Relaxed structures: F-43m NbFeSb(110) on Fd-3m La2Hf2O7(110)

3 cells of NbFeSb(110) on 1 of La2Hf2O7(110), with [1-1-2] along [1-10]; the film is strained by +4.9% and +4.9% in the plane and −3.7% along its normal. The learned potential PET-MAD placed the film on the substrate, for up to three pairs of terminations. DFT then relaxed up to 6 Å on each side of the interface, with the rest of the substrate held and the rest of the film rigid, and the same atoms of each slab alone.

The interface (33 Fe, 20 Hf, 20 La, 33 Nb, 70 O and 33 Sb atoms), relaxed in r2SCAN+rVV10:
209
Lattice="7.5917 0 0 0 10.7363 0 0 0 56" pbc="T T F"
O 1.687 8.109 7.246
O 5.905 8.106 7.25
La 3.79 9.571 7.455
Hf 7.59 9.229 7.589
O 1.476 0.012 7.807
O 6.118 0.011 7.805
O 3.797 0.723 9.084
La 1.924 6.697 9.217
La 5.668 6.697 9.216
O 0 2.124 9.337
O 3.796 5.185 9.326
O 3.793 8.301 9.273
Hf 1.805 1.203 9.407
Hf 5.788 1.2 9.407
O 0.001 5.505 9.354
O 0.002 8.545 9.401
O 2.256 2.701 10.772
O 5.335 2.703 10.769
O 1.581 10.7 10.909
O 6.01 10.699 10.911
La 7.59 4.045 11.072
Hf 3.795 4.097 11.098
Hf 0 9.323 11.299
La 3.795 9.255 11.313
O 2.236 5.364 11.595
O 5.355 5.362 11.597
O 1.579 8.074 11.585
O 6.014 8.072 11.582
O 3.796 0 13.118
La 1.898 1.342 13.118
La 5.694 1.342 13.118
O 0 2.684 13.118
O 3.796 3.165 13.118
O 0 5.849 13.118
Hf 1.898 6.71 13.118
Hf 5.694 6.71 13.118
O 3.796 7.572 13.118
O 0 10.256 13.118
O 2.238 5.368 14.676
O 5.354 5.368 14.676
O 1.558 8.052 14.676
O 6.034 8.052 14.676
La 0 4.026 15.016
Hf 3.796 4.026 15.016
Hf 0 9.394 15.016
La 3.796 9.394 15.016
O 1.558 0 15.356
O 6.034 0 15.356
O 2.238 2.684 15.356
O 5.354 2.684 15.356
O 3.796 0.481 16.914
Hf 1.898 1.342 16.914
Hf 5.694 1.342 16.914
O 0 2.203 16.914
O 3.796 4.887 16.914
O 0 5.368 16.914
La 1.898 6.71 16.914
La 5.694 6.71 16.914
O 3.796 8.052 16.914
O 0 8.533 16.914
O 1.558 0 18.472
O 6.034 0 18.472
O 2.238 2.684 18.472
O 5.354 2.684 18.472
La 0 4.026 18.812
Hf 3.796 4.026 18.812
Hf 0 9.394 18.812
La 3.796 9.394 18.812
O 2.238 5.368 19.152
O 5.354 5.368 19.152
O 1.558 8.052 19.152
O 6.034 8.052 19.152
O 3.819 0.034 20.693
La 1.93 1.417 20.692
La 5.684 1.402 20.66
O 7.585 2.71 20.735
O 3.808 3.174 20.725
O 0.002 5.864 20.681
Hf 1.888 6.679 20.7
Hf 5.705 6.678 20.707
O 3.796 7.562 20.699
O 7.519 10.229 20.743
O 5.351 5.336 22.225
O 1.566 8.046 22.242
O 2.224 5.368 22.265
O 6.034 8.055 22.251
La 3.8 9.257 22.511
Hf 0.014 9.293 22.587
Hf 3.784 4.102 22.718
O 1.603 -0.001 22.825
La 7.573 4.055 22.759
O 2.212 2.715 22.953
O 5.337 2.69 23.034
O 6.07 10.664 23.172
Hf 1.81 1.237 24.327
Hf 5.736 1.341 24.457
O 0 2.155 24.539
O 3.796 5.076 24.498
O 7.574 5.484 24.48
O 3.703 8.256 24.471
O 0.049 8.423 24.526
La 1.96 6.611 24.576
O 3.769 0.801 24.699
La 5.627 6.66 24.687
O 1.407 10.529 25.671
Hf 7.303 9.495 26.185
O 5.961 0.309 26.345
O 5.672 8.271 26.424
La 3.612 9.654 26.405
O 2.871 7.27 26.889
Sb 6.068 5.316 28.287
Sb 3.343 1.881 28.364
Fe 5.921 8.257 28.402
Nb 6.036 0.216 28.521
Nb 0.884 3.586 28.622
Nb 3.606 6.986 28.561
Fe 0.836 1.014 28.689
Fe 3.453 4.49 28.673
Sb 0.835 9.096 28.656
Nb 4.621 3.694 30.426
Nb 7.109 7.223 30.439
Sb 4.643 9.079 30.425
Nb 2.165 0.142 30.508
Fe 4.698 0.964 30.462
Fe 7.272 4.503 30.455
Sb 2.066 5.491 30.528
Fe 2.219 8.071 30.469
Sb 7.124 1.924 30.597
Nb 5.926 0.067 32.494
Fe 0.92 0.959 32.528
Sb 3.397 1.909 32.5
Nb 0.901 3.657 32.527
Fe 3.426 4.541 32.513
Sb 5.905 5.455 32.484
Nb 3.425 7.25 32.478
Fe 5.962 8.106 32.459
Sb 0.856 9.032 32.469
Nb 2.146 0.082 34.497
Fe 4.699 0.96 34.497
Sb 7.179 1.891 34.498
Nb 4.676 3.66 34.497
Fe 7.23 4.539 34.497
Sb 2.118 5.47 34.498
Nb 7.207 7.239 34.497
Fe 2.168 8.117 34.497
Sb 4.648 9.049 34.498
Nb 5.942 0.082 36.509
Fe 0.903 0.96 36.51
Sb 3.383 1.891 36.51
Nb 0.88 3.66 36.509
Fe 3.434 4.539 36.51
Sb 5.914 5.47 36.51
Nb 3.411 7.239 36.509
Fe 5.964 8.117 36.51
Sb 0.852 9.049 36.51
Nb 2.146 0.082 38.522
Fe 4.699 0.96 38.523
Sb 7.179 1.891 38.523
Nb 4.676 3.66 38.522
Fe 7.23 4.539 38.523
Sb 2.118 5.47 38.523
Nb 7.207 7.239 38.522
Fe 2.168 8.117 38.523
Sb 4.648 9.049 38.523
Nb 5.942 0.082 40.534
Fe 0.903 0.96 40.535
Sb 3.383 1.891 40.535
Nb 0.88 3.66 40.534
Fe 3.434 4.539 40.535
Sb 5.914 5.47 40.535
Nb 3.411 7.239 40.534
Fe 5.964 8.117 40.535
Sb 0.852 9.049 40.535
Nb 2.146 0.082 42.547
Fe 4.699 0.96 42.548
Sb 7.179 1.891 42.548
Nb 4.676 3.66 42.547
Fe 7.23 4.539 42.548
Sb 2.118 5.47 42.548
Nb 7.207 7.239 42.547
Fe 2.168 8.117 42.548
Sb 4.648 9.049 42.548
Nb 5.95 0.077 44.529
Fe 0.906 0.954 44.529
Nb 0.889 3.655 44.529
Fe 3.437 4.532 44.529
Nb 3.419 7.234 44.529
Fe 5.967 8.111 44.529
Sb 3.392 1.881 44.594
Sb 5.922 5.46 44.594
Sb 0.861 9.039 44.594
Sb 7.158 1.902 46.521
Sb 2.097 5.481 46.521
Sb 4.628 9.06 46.521
Fe 4.759 0.914 46.605
Fe 7.29 4.493 46.605
Fe 2.229 8.072 46.605
Nb 2.119 0.098 46.652
Nb 4.65 3.677 46.652
Nb 7.18 7.255 46.652
Nb 5.979 0.051 48.442
Fe 0.884 0.969 48.378
Nb 0.917 3.63 48.442
Fe 3.414 4.548 48.378
Nb 3.448 7.208 48.442
Fe 5.945 8.127 48.378
Sb 3.398 1.872 48.731
Sb 5.929 5.451 48.731
Sb 0.868 9.03 48.731

The strained slab of F-43m NbFeSb(110) alone (33 Fe, 33 Nb and 33 Sb atoms), relaxed in r2SCAN+rVV10:
99
Lattice="7.5917 0 0 0 10.7363 0 0 0 33.6" pbc="T T F"
Sb 3.401 1.874 6.604
Sb 5.932 5.453 6.603
Sb 0.871 9.031 6.604
Nb 5.919 0.103 6.901
Fe 0.837 1.005 6.946
Nb 0.858 3.682 6.901
Fe 3.369 4.584 6.946
Nb 3.389 7.26 6.901
Fe 5.899 8.162 6.946
Nb 2.046 0.149 8.692
Fe 4.713 0.947 8.716
Nb 4.577 3.728 8.692
Fe 7.244 4.526 8.716
Nb 7.107 7.307 8.692
Fe 2.183 8.104 8.716
Sb 7.099 1.949 8.822
Sb 2.038 5.527 8.822
Sb 4.569 9.106 8.822
Sb 3.347 1.914 10.747
Sb 5.878 5.493 10.747
Sb 0.817 9.072 10.747
Nb 5.918 0.101 10.799
Fe 0.856 0.99 10.799
Nb 0.857 3.68 10.799
Fe 3.387 4.569 10.799
Nb 3.387 7.259 10.799
Fe 5.918 8.148 10.799
Nb 2.101 0.113 12.778
Fe 4.654 0.992 12.779
Sb 7.134 1.923 12.779
Nb 4.632 3.692 12.778
Fe 7.185 4.57 12.779
Sb 2.073 5.502 12.779
Nb 7.162 7.271 12.778
Fe 2.124 8.149 12.779
Sb 4.604 9.081 12.779
Nb 5.897 0.113 14.79
Fe 0.858 0.992 14.791
Sb 3.338 1.923 14.791
Nb 0.836 3.692 14.79
Fe 3.389 4.57 14.791
Sb 5.869 5.502 14.791
Nb 3.366 7.271 14.79
Fe 5.92 8.149 14.791
Sb 0.808 9.081 14.791
Nb 2.101 0.113 16.803
Fe 4.654 0.992 16.804
Sb 7.134 1.923 16.804
Nb 4.632 3.692 16.803
Fe 7.185 4.57 16.804
Sb 2.073 5.502 16.804
Nb 7.162 7.271 16.803
Fe 2.124 8.149 16.804
Sb 4.604 9.081 16.804
Nb 5.897 0.113 18.816
Fe 0.858 0.992 18.816
Sb 3.338 1.923 18.816
Nb 0.836 3.692 18.816
Fe 3.389 4.57 18.816
Sb 5.869 5.502 18.816
Nb 3.366 7.271 18.816
Fe 5.92 8.149 18.816
Sb 0.808 9.081 18.816
Nb 2.101 0.113 20.828
Fe 4.654 0.992 20.829
Sb 7.134 1.923 20.829
Nb 4.632 3.692 20.828
Fe 7.185 4.57 20.829
Sb 2.073 5.502 20.829
Nb 7.162 7.271 20.828
Fe 2.124 8.149 20.829
Sb 4.604 9.081 20.829
Nb 5.905 0.108 22.811
Fe 0.862 0.985 22.81
Nb 0.844 3.687 22.811
Fe 3.392 4.564 22.81
Nb 3.375 7.266 22.811
Fe 5.923 8.143 22.81
Sb 3.347 1.913 22.875
Sb 5.878 5.492 22.875
Sb 0.816 9.071 22.875
Sb 7.114 1.934 24.803
Sb 2.052 5.513 24.803
Sb 4.583 9.091 24.803
Nb 2.075 0.13 24.933
Fe 4.715 0.946 24.886
Nb 4.605 3.708 24.933
Fe 7.245 4.525 24.886
Nb 7.136 7.287 24.933
Fe 2.184 8.103 24.886
Nb 5.934 0.083 26.723
Fe 0.839 1.001 26.659
Nb 0.873 3.661 26.723
Fe 3.37 4.58 26.659
Nb 3.403 7.24 26.723
Fe 5.9 8.159 26.659
Sb 3.354 1.904 27.012
Sb 5.884 5.483 27.012
Sb 0.823 9.062 27.012
